Relaxed structures from a DFT study of a vacancy of O next to a vacancy of Si in Si2N2O (Cmc21)

They can include metastable forms, forms that only their symmetry keeps from distorting, and reference structures, such as a clean host or a free molecule. Many lattices were held, and may come from another functional. Learned potentials proposed many of the starting structures, and made any amorphous part.

A supercell with the defect (64 N, 31 O and 63 Si atoms, charge -1, net moment 1 μB), relaxed in HSE06:
158
Lattice="4.4423 8.2515 -9.7118 -4.4423 -8.2515 -9.7118 -13.327 -2.7505 0" pbc="T T T"
N -1.964 -0.699 -18.656
Si -11.748 -3.574 -16.975
Si -10.454 -0.824 -16.983
Si -7.314 -0.814 -17.015
Si -1.574 -0.84 -16.982
O -13.327 -3.902 -16.762
O -8.889 -1.139 -16.718
N -6.396 -2.076 -16.254
N -6.902 0.675 -16.254
N -11.387 -2.062 -16.229
N -2.496 -2.077 -16.231
N -1.932 0.677 -16.237
Si -7.318 -4.672 -14.581
Si -6.02 -1.903 -14.593
Si -2.867 -1.929 -14.559
Si -10.445 0.837 -14.569
Si -7.295 0.839 -14.606
Si -1.564 0.823 -14.558
Si -10.467 -4.676 -14.525
Si -11.746 -1.919 -14.547
O -8.881 -4.351 -14.324
O -4.443 -1.61 -14.324
O -8.873 1.153 -14.342
O 0.002 1.161 -14.323
N -10.794 -6.208 -13.802
N -11.388 -3.422 -13.792
N -6.396 -3.419 -13.829
N -2.496 -3.437 -13.805
N -10.827 -0.663 -13.812
N -6.934 -0.671 -13.818
N -1.937 -0.688 -13.81
N -6.395 2.076 -13.817
N -2.501 2.063 -13.817
Si -7.311 -6.371 -12.16
Si -5.994 -3.534 -12.184
Si -7.328 -0.807 -12.155
Si -6.023 1.932 -12.153
Si -10.434 -6.355 -12.09
Si -2.851 -3.582 -12.132
Si -11.738 -3.545 -12.076
Si -10.475 -0.814 -12.13
Si -1.553 -0.831 -12.133
Si -2.877 1.912 -12.143
Si -1.575 4.664 -12.142
Si 1.576 4.679 -12.146
O -8.851 -6.725 -11.913
O -13.318 -3.899 -11.875
O -4.442 -3.887 -11.888
O -8.89 -1.134 -11.902
O -4.452 1.607 -11.905
O 0.003 4.351 -11.918
N -10.68 -4.766 -11.571
N -15.281 -7.583 -11.374
N -11.392 -7.588 -11.393
N -6.896 -4.826 -11.397
N -6.393 -2.059 -11.389
N -2.485 -2.074 -11.383
N -11.428 -2.006 -11.394
N -10.809 0.714 -11.39
N -6.933 0.685 -11.379
N -1.974 0.665 -11.389
N -6.4 3.428 -11.373
N -2.495 3.418 -11.39
N 1.932 6.193 -11.385
Si -16.18 -10.176 -9.701
Si -5.992 -7.492 -9.715
Si -14.861 -7.425 -9.708
Si -11.691 -7.399 -9.686
Si -6.861 -4.76 -9.748
Si -11.786 -1.937 -9.684
Si -6.001 -1.867 -9.73
Si -2.83 -1.915 -9.708
Si -10.461 0.833 -9.708
Si -7.316 0.849 -9.711
Si -1.56 0.852 -9.722
Si -6.016 3.582 -9.706
Si -2.875 3.566 -9.716
Si -1.604 6.314 -9.713
Si 1.543 6.317 -9.713
O -0.036 1.318 -9.55
O -13.306 -7.119 -9.482
O -4.441 -7.11 -9.458
O -4.425 -1.623 -9.476
O -8.882 1.172 -9.47
O -4.445 3.916 -9.482
O -0.023 6.643 -9.475
N -11.461 -9.005 -8.984
N -10.687 -6.305 -9.02
N -11.492 -3.372 -8.978
N -2.476 -3.429 -8.96
N -6.929 -0.665 -8.951
N -1.914 -0.669 -8.957
N -10.842 -0.648 -8.959
N -2.549 2.051 -8.964
N -1.93 4.786 -8.966
N 1.943 4.83 -8.952
N -15.276 -8.928 -8.945
N -6.9 -6.2 -8.939
N -6.404 -3.398 -8.937
N -6.386 2.077 -8.94
N -6.934 4.821 -8.94
Si -10.453 -6.303 -7.404
Si -11.746 -3.583 -7.383
Si -2.849 -3.566 -7.291
Si -10.478 -0.849 -7.299
Si -7.325 -0.809 -7.276
Si -1.534 -0.824 -7.279
Si -6.022 1.934 -7.261
Si -2.881 1.916 -7.288
Si -1.572 4.669 -7.292
Si 1.576 4.661 -7.28
Si -7.321 -6.332 -7.239
Si -6.007 -3.558 -7.232
O -4.436 -3.89 -7.084
O -8.886 -1.144 -7.061
O -8.867 -6.619 -6.998
O -4.452 1.604 -7.017
O 0.001 4.354 -7.031
O -13.324 -3.897 -6.948
N -10.841 -4.826 -6.559
N -15.281 -7.563 -6.526
N -6.916 -4.816 -6.522
N -11.362 -2.08 -6.513
N -6.393 -2.055 -6.523
N -2.507 -2.055 -6.538
N -10.826 0.676 -6.525
N -6.946 0.687 -6.517
N -1.951 0.685 -6.531
N -6.396 3.436 -6.5
N -2.496 3.426 -6.534
Si -10.476 -4.68 -4.907
Si -11.742 -1.939 -4.869
Si -2.872 -1.916 -4.866
Si -10.457 0.816 -4.855
Si -1.557 0.83 -4.868
Si -7.328 -4.677 -4.848
Si -6.026 -1.919 -4.841
Si -7.309 0.831 -4.835
O -8.894 -4.358 -4.63
O -4.449 -1.608 -4.619
O 0.007 1.141 -4.601
O -8.886 1.151 -4.605
N -11.369 -3.437 -4.096
N -6.392 -3.439 -4.106
N -2.485 -3.416 -4.105
N -10.841 -0.682 -4.091
N -6.955 -0.691 -4.098
N -1.961 -0.668 -4.101
N -2.473 2.081 -4.1
Si -11.75 -3.583 -2.435
Si -10.463 -0.836 -2.427
Si -7.323 -0.83 -2.417
Si -1.569 -0.841 -2.439
O -13.327 -3.911 -2.192
O -8.896 -1.174 -2.19
N -11.389 -2.076 -1.663
N -6.397 -2.087 -1.681
N -1.918 0.676 -1.67
